Relaxed structures from a DFT study of these cases:
- tetrakis(dimethylamido)hafnium adsorbed on a full inhibitor layer of bis(dimethylamino)dimethylsilane (bound by SiMe2(NMe2)2 + H* → SiC4H12N* + C2H7N; 3.1 per nm²) on amorphous Ta2O5 with 4.7 OH per nm²
- the reaction O-[C4H12NSi]* + Hf(NMe2)4 → O-Hf(NMe2)3* + [C4H12NSi]NMe2 (Hf(NMe2)4 = tetrakis(dimethylamido)hafnium) at a full inhibitor layer of bis(dimethylamino)dimethylsilane (bound by SiMe2(NMe2)2 + H* → SiC4H12N* + C2H7N; 3.1 per nm²) on amorphous Ta2O5 with 4.7 OH per nm²
- the reaction O-H* + Hf(NMe2)4 → O-Hf(NMe2)3* + HNMe2 (Hf(NMe2)4 = tetrakis(dimethylamido)hafnium) at a full inhibitor layer of bis(dimethylamino)dimethylsilane (bound by SiMe2(NMe2)2 + H* → SiC4H12N* + C2H7N; 3.1 per nm²) on amorphous Ta2O5 with 4.7 OH per nm²
- tetrakis(dimethylamido)hafnium adsorbed on a full inhibitor layer of bis(dimethylamino)dimethylsilane (bound by SiMe2(NMe2)2 + H* → SiC4H12N* + C2H7N; 3.1 per nm²), less one molecule per cell, on amorphous Ta2O5 with 4.7 OH per nm²
- the reaction O-H* + Hf(NMe2)4 → O-Hf(NMe2)3* + HNMe2 (Hf(NMe2)4 = tetrakis(dimethylamido)hafnium) at a full inhibitor layer of bis(dimethylamino)dimethylsilane (bound by SiMe2(NMe2)2 + H* → SiC4H12N* + C2H7N; 3.1 per nm²), less one molecule per cell, on amorphous Ta2O5 with 4.7 OH per nm²
- the reaction Hf(NMe2)4 → HfC8H24N4(H2)* (in which the surface's O-H bond parts, with what it took from the surface in brackets; Hf(NMe2)4 = tetrakis(dimethylamido)hafnium) at a full inhibitor layer of bis(dimethylamino)dimethylsilane (bound by SiMe2(NMe2)2 + H* → SiC4H12N* + C2H7N; 3.1 per nm²), less one molecule per cell, on amorphous Ta2O5 with 4.7 OH per nm²
- the reaction O-[C4H12NSi]* + Hf(NMe2)4 → O-Hf(NMe2)3* + [C4H12NSi]NMe2 (Hf(NMe2)4 = tetrakis(dimethylamido)hafnium) at a full inhibitor layer of bis(dimethylamino)dimethylsilane (bound by SiMe2(NMe2)2 + H* → SiC4H12N* + C2H7N; 3.1 per nm²), less one molecule per cell, on amorphous Ta2O5 with 4.7 OH per nm²

They can include metastable forms and reference structures, such as a clean host or a free molecule. Learned potentials proposed many of the starting structures, and made any amorphous part.

A slab (C24H80HfN8O66Si4Ta24), relaxed in r2SCAN+rVV10 with the first 49 atoms held:
207
Lattice="11.1278 0 0 -0.443 11.4116 0 0 0 35" pbc="T T F"
H 3.724 9.519 6
H 2.882 7.387 6.176
O 2.842 9.295 6.318
O 2.924 6.495 6.567
H 0.595 9.244 6.573
H 1.854 0.684 7.546
O 0.745 9.534 7.479
H 6.773 5.905 7.679
O 9.882 7.999 7.74
O 7.698 6.181 7.752
O 4.599 10.291 7.785
O 2.536 0.328 8.125
O 4.84 5.154 8.054
Ta 2.679 9.712 8.248
Ta 3.183 6.081 8.387
O 7.596 0.341 8.471
O 9.711 10.951 8.577
H 5.228 4.593 8.747
O 1.61 5.16 8.701
O 10.525 2.332 8.774
O 10.202 5.142 8.752
Ta 9.133 6.652 8.841
O 3.209 7.957 8.753
Ta 5.841 0.005 9.033
O 1.934 2.64 8.963
Ta 10.502 9.309 9.037
O 4.866 1.625 9.154
Ta 9.224 1.087 9.33
Ta 0.371 3.85 9.551
O 7.918 2.576 9.663
O 1.227 9.525 9.707
Ta 3.028 1.444 9.814
O 8.508 8.423 9.819
O 3.427 10.754 9.916
O -0.254 7.551 10.129
O 3.652 5.793 10.381
O 8.093 5.995 10.474
O 5.946 4.169 10.618
O 5.814 10.594 10.649
Ta 7.89 4.029 10.814
O 9.86 3.814 10.904
O 9.649 0.663 11.041
O 5.704 8.032 10.97
O 10.435 9.963 11.014
O 1.763 1.004 11.234
O 3.557 2.826 11.165
O 1.224 3.877 11.188
Ta 7.494 7.897 11.373
O 2.809 8.551 11.393
Ta 4.333 4.613 11.547
Ta 0.816 8.468 11.535
Ta 4.384 9.505 11.616
Ta 0.221 0.011 12.223
O 1.294 6.747 12.385
O -0.047 2.033 12.547
O 7.751 9.388 12.463
O 3.788 11.206 12.508
O 8.007 3.543 12.593
Ta 1.946 2.714 12.722
O 1.022 10.012 12.696
O 5.389 5.539 12.85
O 10.319 8.09 12.792
O 9.999 5.452 12.949
Ta 10.058 3.608 12.971
O 2.94 4.605 12.969
O 7.735 6.816 12.981
O 4.789 8.958 13.35
O 3.528 2.309 13.747
O 9.709 11.099 13.696
O 1.614 0.873 13.759
O 0.796 3.924 13.83
Ta 1.751 5.893 13.954
Ta 3.475 0.353 14.075
Ta 9.665 6.982 14.103
Ta 8.197 10.145 14.192
O 6.727 11.266 14.196
Ta 6.52 5.929 14.301
O 2.975 7.155 14.472
O 9.416 3.142 14.717
O 8.623 8.418 14.936
O 0.177 6.55 14.966
O 2.893 10.071 14.996
O 8.337 5.629 15.12
O 6.246 4.239 15.183
Ta 4.125 8.614 15.23
O 5.618 7.152 15.265
O 4.853 0.786 15.396
H 3.269 4.114 15.479
H 0.005 9.943 15.603
O 2.612 4.773 15.746
Ta 7.953 3.628 15.805
O 5.49 9.71 15.994
Ta 6.472 0.143 16.081
H 10.797 1.449 16.081
O 7.363 1.914 16.148
O 8.112 10.751 16.212
H -0.1 4.318 16.538
H 2.893 5.178 16.635
C -0.305 9.758 16.636
H 10.604 8.696 16.746
O 3.482 8.087 16.954
C 10.571 1.19 17.12
H 5.341 5.99 17.212
Si 9.443 10.878 17.212
H 3.585 2.098 17.343
H 0.575 9.972 17.254
H 9.106 7.089 17.375
H 9.867 1.922 17.517
H 4.949 4.294 17.541
H 3.073 0.444 17.63
O 8.387 4.125 17.551
C 0.049 4.561 17.592
H 0.706 5.429 17.619
H 0.38 1.277 17.679
O 6.024 0.265 17.944
C 4.902 5.311 17.942
H 0.585 3.723 18.038
C 3.427 1.354 18.127
N 3.505 5.688 18.204
H 7.23 9.395 18.26
Si 9.565 4.928 18.434
C 9.053 6.704 18.397
H 0.837 7.4 18.374
Si 3.304 7.432 18.424
H 8.011 6.803 18.708
H 2.632 1.712 18.785
H 6.501 2.993 18.829
N 8.904 10.542 18.809
H 5.509 5.334 18.858
Si 5.024 0.999 19.031
H 3.026 3.814 19.02
H 9.665 7.348 19.033
C 1.596 7.753 19.074
H 1.443 8.827 19.196
C 7.746 9.746 19.154
C 2.982 4.868 19.298
H 5.61 7.697 19.276
H 1.944 5.117 19.514
H 4.678 9.17 19.495
C 5.96 2.492 19.632
C 4.626 8.079 19.559
H 11.048 0.025 19.661
H 10.714 2.624 19.697
H 7.026 10.326 19.742
H 8.032 8.869 19.751
H 2.192 11.06 19.826
C 9.761 10.802 19.943
H 1.435 7.28 20.046
H 9.025 2.28 20.083
H 5.299 3.216 20.116
N 9.561 4.348 20.057
H 3.565 4.992 20.224
C 9.869 2.948 20.306
N 4.613 0.057 20.415
H 6.703 2.186 20.372
H 10.171 9.872 20.372
H 4.436 7.796 20.6
C 2.871 10.88 20.659
H 9.215 11.317 20.746
H 2.943 9.797 20.803
H 7.611 4.34 20.922
H 8.413 5.92 20.857
H 2.541 2.529 21.005
C 8.579 4.852 21.004
H 6.481 0.291 21.358
H 10.14 2.805 21.358
H 1.251 3.668 21.425
C 5.089 11.184 21.497
H 5.307 10.11 21.568
H 2.412 11.299 21.568
H 10.819 6.427 21.667
C 2.013 3.008 21.844
H 6.21 6.782 21.834
H 0.968 8.673 21.784
H 5.526 5.156 21.935
H 8.941 4.71 22.029
H 4.606 2.513 22.304
H 1.501 2.205 22.398
H 5.111 0.089 22.462
C 5.804 6.03 22.529
N 2.926 3.745 22.685
C 0.106 6.287 22.676
C 1.387 8.318 22.737
H 0.144 5.202 22.85
N 1.422 6.878 22.813
H 2.394 8.731 22.829
C 4.021 2.911 23.146
H 6.627 5.735 23.2
N 4.665 6.539 23.259
H 10.517 6.706 23.399
H 5.349 8.536 23.375
Hf 2.86 5.616 23.487
H 0.765 8.749 23.538
H 3.666 2.052 23.737
H 4.712 3.482 23.78
C 5.003 7.719 24.026
H 4.135 8.088 24.581
H 5.802 7.523 24.757
N 2.472 5.471 25.489
H 1.593 7.376 25.614
H 3.251 3.534 25.747
C 2.802 4.342 26.329
C 1.867 6.537 26.259
H 1.91 3.931 26.826
H 0.952 6.2 26.769
H 2.547 6.918 27.038
H 3.515 4.616 27.123

A slab (C24H80HfN8O66Si4Ta24), relaxed in r2SCAN+rVV10 with the first 49 atoms held:
207
Lattice="11.1278 0 0 -0.443 11.4116 0 0 0 35" pbc="T T F"
H 3.724 9.519 6
H 2.882 7.387 6.176
O 2.842 9.295 6.318
O 2.924 6.495 6.567
H 0.595 9.244 6.573
H 1.854 0.684 7.546
O 0.745 9.534 7.479
H 6.773 5.905 7.679
O 9.882 7.999 7.74
O 7.698 6.181 7.752
O 4.599 10.291 7.785
O 2.536 0.328 8.125
O 4.84 5.154 8.054
Ta 2.679 9.712 8.248
Ta 3.183 6.081 8.387
O 7.596 0.341 8.471
O 9.711 10.951 8.577
H 5.228 4.593 8.747
O 1.61 5.16 8.701
O 10.525 2.332 8.774
O 10.202 5.142 8.752
Ta 9.133 6.652 8.841
O 3.209 7.957 8.753
Ta 5.841 0.005 9.033
O 1.934 2.64 8.963
Ta 10.502 9.309 9.037
O 4.866 1.625 9.154
Ta 9.224 1.087 9.33
Ta 0.371 3.85 9.551
O 7.918 2.576 9.663
O 1.227 9.525 9.707
Ta 3.028 1.444 9.814
O 8.508 8.423 9.819
O 3.427 10.754 9.916
O -0.254 7.551 10.129
O 3.652 5.793 10.381
O 8.093 5.995 10.474
O 5.946 4.169 10.618
O 5.814 10.594 10.649
Ta 7.89 4.029 10.814
O 9.86 3.814 10.904
O 9.649 0.663 11.041
O 5.704 8.032 10.97
O 10.435 9.963 11.014
O 1.763 1.004 11.234
O 3.557 2.826 11.165
O 1.224 3.877 11.188
Ta 7.494 7.897 11.373
O 2.809 8.551 11.393
Ta 4.335 4.614 11.547
Ta 0.816 8.467 11.533
Ta 4.384 9.508 11.617
Ta 0.222 0.007 12.225
O 1.283 6.738 12.366
O 7.751 9.387 12.467
O 3.796 11.207 12.516
O -0.043 2.028 12.553
O 8.006 3.539 12.591
Ta 1.95 2.71 12.721
O 1.016 10.006 12.701
O 10.314 8.088 12.789
O 5.385 5.541 12.852
Ta 10.059 3.603 12.968
O 2.94 4.6 12.967
O 9.997 5.447 12.953
O 7.732 6.816 12.982
O 4.796 8.96 13.35
O 3.537 2.311 13.749
O 9.706 11.099 13.697
O 1.624 0.871 13.76
O 0.797 3.921 13.829
Ta 1.748 5.893 13.936
Ta 3.486 0.361 14.085
Ta 9.666 6.979 14.102
Ta 8.199 10.139 14.2
O 6.709 11.237 14.222
Ta 6.517 5.933 14.302
O 2.984 7.151 14.426
O 9.409 3.136 14.711
O 8.621 8.415 14.941
O 0.182 6.557 14.957
O 2.889 10.069 14.989
O 8.336 5.627 15.118
O 6.243 4.242 15.179
Ta 4.112 8.61 15.22
O 5.615 7.15 15.275
O 4.842 0.781 15.436
H 3.286 4.133 15.476
H 0.025 9.881 15.586
O 2.612 4.777 15.74
Ta 7.948 3.623 15.799
H 10.844 1.456 15.96
O 5.458 9.702 16.029
Ta 6.469 0.131 16.106
O 7.349 1.912 16.154
O 8.136 10.761 16.221
H -0.076 4.371 16.521
H 2.878 5.177 16.626
C -0.281 9.748 16.628
H 10.604 8.697 16.787
O 3.406 8.036 16.906
C 10.653 1.221 17.01
H 5.318 5.845 17.143
H 0.611 9.969 17.227
Si 9.5 10.923 17.175
H 8.989 7.103 17.301
H 9.978 1.974 17.418
H 0.483 1.303 17.534
H 3.526 1.964 17.543
O 8.4 4.129 17.537
H 4.875 4.184 17.567
C 0.059 4.647 17.569
H 0.685 5.541 17.573
H 3.078 0.298 17.852
C 4.893 5.218 17.926
O 6.061 0.239 17.977
H 0.623 3.841 18.038
N 3.532 5.668 18.241
C 3.438 1.214 18.333
C 9.019 6.75 18.335
H 7.357 9.473 18.324
Si 9.561 4.982 18.397
Si 3.408 7.425 18.405
H 8.005 6.854 18.727
H 5.802 7.785 18.715
H 6.443 2.977 18.845
H 5.552 5.253 18.804
H 0.976 7.247 18.831
N 9.008 10.671 18.804
H 9.674 7.416 18.902
H 2.679 1.549 19.045
Si 5.099 0.915 19.136
H 3.004 3.826 19.102
H 1.572 8.864 19.172
C 7.892 9.841 19.198
C 1.807 7.803 19.269
C 4.913 8.08 19.277
H 4.908 9.173 19.303
C 3.009 4.888 19.363
H 0.045 0.191 19.568
H 1.988 5.182 19.606
C 5.995 2.449 19.687
H 10.765 2.741 19.658
H 8.224 8.975 19.787
H 7.175 10.401 19.808
C 9.915 10.951 19.894
N 9.573 4.434 20.027
H 2.428 10.767 20.011
H 9.113 2.352 20.145
H 5.335 3.133 20.226
C 9.944 3.056 20.303
H 3.627 5.003 20.268
H 1.857 7.563 20.333
H 5.017 7.707 20.299
H 10.364 10.031 20.307
H 6.813 2.185 20.361
N 4.374 11.361 20.537
H 9.842 0.047 20.722
H 7.595 4.413 20.823
H 8.41 5.989 20.84
C 3.152 10.637 20.813
H 3.339 9.561 20.929
C 8.563 4.915 20.956
H 10.276 2.954 21.344
H 6.687 0.345 21.423
H 2.346 3.4 21.366
H 5.734 5.747 21.525
H 1.467 1.892 21.601
H 0.278 6.61 21.553
C 5.326 11.202 21.616
H 3.244 1.9 21.659
H 2.688 10.988 21.746
H 5.599 10.146 21.755
C 2.342 2.467 21.942
H 8.888 4.735 21.986
H 0.178 4.926 22.062
C 0.332 5.943 22.426
H 4.663 6.827 22.431
H 6.118 3.419 22.457
C 5.379 6.008 22.534
H 5.348 0.152 22.566
H 1.965 8.109 22.755
N 1.592 6.049 23.122
H 10.613 6.205 23.08
H 6.25 6.39 23.091
N 4.768 4.882 23.199
N 2.277 2.744 23.365
C 5.701 3.79 23.403
C 1.855 7.397 23.587
H 1.244 0.977 23.885
H 5.204 2.944 23.892
Hf 2.857 4.631 23.854
H 3.005 0.857 23.993
H 6.546 4.092 24.04
C 2.152 1.54 24.149
H 2.785 7.435 24.17
H 1.05 7.773 24.237
H 2.105 1.783 25.212
N 2.881 4.716 25.885
H 0.824 5.152 25.931
H 4.924 4.359 26.195
C 1.666 5.015 26.616
C 4.014 4.554 26.767
H 1.762 5.935 27.213
H 1.4 4.204 27.31
H 4.19 5.457 27.373
H 3.868 3.719 27.468

A slab (C24H80HfN8O66Si4Ta24), relaxed in r2SCAN+rVV10 with the first 49 atoms held:
207
Lattice="11.1278 0 0 -0.443 11.4116 0 0 0 35" pbc="T T F"
H 3.724 9.519 6
H 2.882 7.387 6.176
O 2.842 9.295 6.318
O 2.924 6.495 6.567
H 0.595 9.244 6.573
H 1.854 0.684 7.546
O 0.745 9.534 7.479
H 6.773 5.905 7.679
O 9.882 7.999 7.74
O 7.698 6.181 7.752
O 4.599 10.291 7.785
O 2.536 0.328 8.125
O 4.84 5.154 8.054
Ta 2.679 9.712 8.248
Ta 3.183 6.081 8.387
O 7.596 0.341 8.471
O 9.711 10.951 8.577
H 5.228 4.593 8.747
O 1.61 5.16 8.701
O 10.525 2.332 8.774
O 10.202 5.142 8.752
Ta 9.133 6.652 8.841
O 3.209 7.957 8.753
Ta 5.841 0.005 9.033
O 1.934 2.64 8.963
Ta 10.502 9.309 9.037
O 4.866 1.625 9.154
Ta 9.224 1.087 9.33
Ta 0.371 3.85 9.551
O 7.918 2.576 9.663
O 1.227 9.525 9.707
Ta 3.028 1.444 9.814
O 8.508 8.423 9.819
O 3.427 10.754 9.916
O -0.254 7.551 10.129
O 3.652 5.793 10.381
O 8.093 5.995 10.474
O 5.946 4.169 10.618
O 5.814 10.594 10.649
Ta 7.89 4.029 10.814
O 9.86 3.814 10.904
O 9.649 0.663 11.041
O 5.704 8.032 10.97
O 10.435 9.963 11.014
O 1.763 1.004 11.234
O 3.557 2.826 11.165
O 1.224 3.877 11.188
Ta 7.494 7.897 11.373
O 2.809 8.551 11.393
Ta 4.333 4.612 11.549
Ta 0.815 8.468 11.535
Ta 4.383 9.507 11.611
Ta 0.223 0.012 12.22
O 1.287 6.748 12.386
O 7.754 9.389 12.458
O 3.791 11.204 12.51
O -0.047 2.033 12.552
O 8.007 3.548 12.592
Ta 1.949 2.711 12.724
O 1.02 10.01 12.697
O 10.317 8.092 12.793
O 5.399 5.524 12.852
Ta 10.056 3.609 12.973
O 2.944 4.602 12.982
O 10.012 5.452 12.963
O 7.743 6.815 12.981
O 4.792 8.953 13.343
O 3.53 2.302 13.749
O 9.71 11.103 13.692
O 1.618 0.869 13.76
O 0.804 3.917 13.835
Ta 1.741 5.89 13.951
Ta 3.48 0.348 14.079
Ta 9.667 6.988 14.113
Ta 8.2 10.147 14.188
O 6.713 11.252 14.194
Ta 6.535 5.919 14.298
O 3.009 7.112 14.449
O 9.404 3.146 14.715
O 8.622 8.43 14.94
O 0.179 6.571 14.974
O 2.897 10.057 14.989
O 8.349 5.633 15.125
O 6.272 4.239 15.202
Ta 4.132 8.601 15.213
O 5.645 7.157 15.254
O 4.854 0.781 15.405
H -0.021 9.923 15.593
H 2.995 4.052 15.671
Ta 7.972 3.637 15.838
H 10.885 1.471 15.853
O 2.422 4.805 15.87
O 5.483 9.702 15.999
Ta 6.48 0.139 16.08
O 7.358 1.925 16.176
O 8.143 10.8 16.193
C -0.306 9.826 16.646
H 2.744 5.212 16.73
H 10.57 8.786 16.84
C 10.689 1.304 16.914
O 3.444 8.018 16.905
H 5.172 5.864 16.982
H 10.048 6.74 17.249
H 0.599 10.061 17.218
Si 9.495 11.036 17.152
H 10.061 2.114 17.282
H 0.526 1.369 17.428
H 3.642 2.121 17.404
H 4.825 4.212 17.511
O 8.429 4.141 17.579
H 3.087 0.484 17.689
H 8.386 7.111 17.676
C 4.869 5.257 17.832
O 6.035 0.212 17.945
H 0.364 4.357 17.961
C 9.334 6.748 18.078
C 3.475 1.378 18.187
N 3.557 5.698 18.313
H 7.567 9.385 18.325
Si 3.399 7.453 18.421
H 5.641 5.329 18.611
H 6.389 3.049 18.749
Si 9.247 5.022 18.736
H 0.995 7.115 18.822
H 9.697 7.462 18.819
H 5.768 7.881 18.794
N 8.959 10.883 18.779
H 2.703 1.755 18.861
C 10.929 4.255 18.893
H 1.419 8.818 18.939
Si 5.081 0.977 19.054
H 10.894 3.194 19.14
C 1.75 7.81 19.198
C 8.009 9.875 19.194
H 3.096 3.903 19.323
C 4.856 8.179 19.317
H 4.825 9.271 19.295
H 10.752 0.883 19.549
C 3.218 4.968 19.536
C 6.105 2.427 19.597
H 0.353 4.759 19.688
H 8.477 9.107 19.827
H 7.187 10.321 19.765
H 2.285 10.97 19.847
C 10.066 0.106 19.892
H 7.042 2.058 20.021
H 2.287 5.335 19.962
H 7.422 6.774 19.973
H 5.614 3.056 20.344
N 8.482 4.987 20.266
H 4.004 5.068 20.299
H 1.779 7.738 20.286
H 4.935 7.851 20.357
N 4.682 0.052 20.451
H 10.205 10.801 20.495
H 9.338 0.575 20.57
C 7.511 5.966 20.698
C 2.972 10.804 20.676
H 1.708 2.303 20.833
H 9.255 3.111 20.818
H 6.516 5.517 20.829
H 3.098 9.72 20.795
C 8.704 3.947 21.251
H 6.541 0.352 21.388
C 5.165 11.22 21.537
H 0.292 3.013 21.627
H 7.752 3.554 21.623
H 10.276 6.248 21.598
H 0.912 6.271 21.601
H 5.41 10.152 21.629
H 2.492 11.177 21.592
H 7.797 6.412 21.662
C 1.217 2.464 21.804
H 3.912 2.363 22.072
H 9.273 4.318 22.115
H 0.953 1.469 22.197
C 0.026 6.522 22.2
H 4.94 6.649 22.178
H 0.022 7.617 22.32
H 5.18 0.13 22.497
N 2.063 3.191 22.719
H 4.836 4.998 22.794
H 3.29 8.306 22.844
C 3.306 2.492 22.982
C 4.677 6.047 23.061
H 3.126 1.49 23.402
N 0.071 5.829 23.474
N 3.314 6.283 23.473
H 3.919 3.035 23.714
C 3.088 7.691 23.735
Hf 1.841 4.893 23.807
H 5.4 6.306 23.849
H 9.126 5.899 23.883
H 2.05 7.872 24.03
C 10.091 6.172 24.334
H 10.053 7.254 24.537
H 3.737 8.07 24.54
H 10.177 5.65 25.288
H 1.534 2.307 25.54
N 1.84 4.368 25.769
C 1.702 3.042 26.33
H 2.197 6.359 26.343
C 2.09 5.365 26.789
H 2.6 2.74 26.891
H 0.853 2.984 27.028
H 3.011 5.157 27.353
H 1.265 5.416 27.515

A slab (C16H56N4O66Si4Ta24), relaxed in r2SCAN+rVV10 with the first 49 atoms held:
170
Lattice="11.1278 0 0 -0.443 11.4116 0 0 0 30" pbc="T T F"
H 3.724 9.519 6
H 2.882 7.387 6.176
O 2.842 9.295 6.318
O 2.924 6.495 6.567
H 0.595 9.244 6.573
H 1.854 0.684 7.546
O 0.745 9.534 7.479
H 6.773 5.905 7.679
O 9.882 7.999 7.74
O 7.698 6.181 7.752
O 4.599 10.291 7.785
O 2.536 0.328 8.125
O 4.84 5.154 8.054
Ta 2.679 9.712 8.248
Ta 3.183 6.081 8.387
O 7.596 0.341 8.471
O 9.711 10.951 8.577
H 5.228 4.593 8.747
O 1.61 5.16 8.701
O 10.525 2.332 8.774
O 10.202 5.142 8.752
Ta 9.133 6.652 8.841
O 3.209 7.957 8.753
Ta 5.841 0.005 9.033
O 1.934 2.64 8.963
Ta 10.502 9.309 9.037
O 4.866 1.625 9.154
Ta 9.224 1.087 9.33
Ta 0.371 3.85 9.551
O 7.918 2.576 9.663
O 1.227 9.525 9.707
Ta 3.028 1.444 9.814
O 8.508 8.423 9.819
O 3.427 10.754 9.916
O -0.254 7.551 10.129
O 3.652 5.793 10.381
O 8.093 5.995 10.474
O 5.946 4.169 10.618
O 5.814 10.594 10.649
Ta 7.89 4.029 10.814
O 9.86 3.814 10.904
O 9.649 0.663 11.041
O 5.704 8.032 10.97
O 10.435 9.963 11.014
O 1.763 1.004 11.234
O 3.557 2.826 11.165
O 1.224 3.877 11.188
Ta 7.494 7.897 11.373
O 2.809 8.551 11.393
Ta 4.335 4.615 11.549
Ta 0.816 8.479 11.531
Ta 4.386 9.501 11.626
Ta 0.216 0.019 12.222
O 1.298 6.753 12.377
O -0.051 2.042 12.54
O 7.758 9.391 12.451
O 3.78 11.211 12.497
O 8.013 3.543 12.595
Ta 1.942 2.711 12.718
O 1.023 10.02 12.693
O 10.325 8.096 12.796
O 5.39 5.523 12.87
O 10.004 5.46 12.935
Ta 10.059 3.616 12.971
O 2.936 4.608 12.955
O 7.725 6.819 12.986
O 4.773 8.955 13.363
O 9.704 11.109 13.694
O 1.595 0.874 13.751
O 3.497 2.313 13.779
O 0.804 3.928 13.837
Ta 1.737 5.891 13.934
Ta 3.455 0.332 14.065
Ta 9.661 6.982 14.1
Ta 8.197 10.143 14.18
O 6.714 11.246 14.167
Ta 6.512 5.936 14.324
O 2.959 7.13 14.513
O 9.44 3.162 14.723
O 8.613 8.418 14.927
O 0.168 6.533 14.965
O 2.876 10.057 14.981
O 8.342 5.637 15.12
O 6.261 4.263 15.224
O 4.857 0.773 15.339
O 5.6 7.158 15.287
Ta 4.106 8.602 15.264
H 3.168 3.964 15.433
H -0.048 10.057 15.596
O 2.653 4.736 15.72
Ta 7.984 3.642 15.819
Ta 6.477 0.153 16.05
O 5.449 9.73 16.034
O 7.396 1.916 16.088
O 8.067 10.734 16.203
H 10.721 1.493 16.334
H 3.19 5.206 16.38
C -0.336 9.793 16.618
H 4.603 2.867 16.675
H 10.636 8.718 16.67
H 0.355 4.839 16.993
O 3.447 8.12 16.989
H 2.491 0.919 17.221
H 0.535 10.027 17.238
C 10.425 1.146 17.329
H 9.458 7.011 17.271
Si 9.364 10.811 17.257
H 2.82 10.775 17.531
O 8.489 4.094 17.555
H 9.664 1.819 17.723
H 5.761 6.954 17.739
C 4.601 2.924 17.766
O 5.949 0.433 17.883
C 3.042 0.34 17.969
H 0.178 1.212 17.972
H 0.282 3.386 17.985
C 0.143 4.467 17.998
H 3.726 3.493 18.09
H 5.492 3.477 18.071
H 7.107 9.262 18.133
H 0.927 7.078 18.152
C 9.196 6.724 18.291
H 8.128 6.904 18.412
Si 4.622 1.21 18.487
Si 9.551 4.928 18.531
H 6.006 5.39 18.527
C 5.537 6.372 18.635
Si 3.261 7.756 18.573
H 0.891 4.892 18.67
H 2.368 0.176 18.814
N 4.089 6.236 18.809
N 8.778 10.347 18.8
C 1.449 7.607 18.949
H 9.738 7.39 18.963
H 1.018 8.61 19.011
H 4.83 9.603 19.078
C 7.582 9.577 19.063
H 6.012 6.863 19.5
H 8.383 2.556 19.609
H 7.813 8.677 19.647
C 4.045 9.082 19.628
H 6.854 10.161 19.634
H 10.425 11.218 19.777
H 1.244 7.105 19.898
H 3.322 9.834 19.949
H 4.319 4.535 20.02
C 3.801 5.499 20.033
C 9.534 10.626 20
N 9.163 4.432 20.136
H 2.732 5.302 20.127
N 4.758 1.226 20.199
H 6.777 0.703 20.277
H 2.785 1.91 20.422
C 8.948 3.024 20.417
H 4.496 8.651 20.527
H 9.865 9.699 20.494
H 9.889 2.465 20.55
H 8.936 11.19 20.731
C 5.933 0.856 20.949
H 4.135 6.031 20.94
C 3.623 1.556 21.028
H 9.951 6.175 21.005
C 9.814 5.117 21.237
H 8.366 2.912 21.339
H 10.803 4.691 21.478
H 5.336 11.338 21.519
H 3.271 0.691 21.613
H 6.209 1.642 21.666
H 3.868 2.355 21.741
H 9.201 5.052 22.142
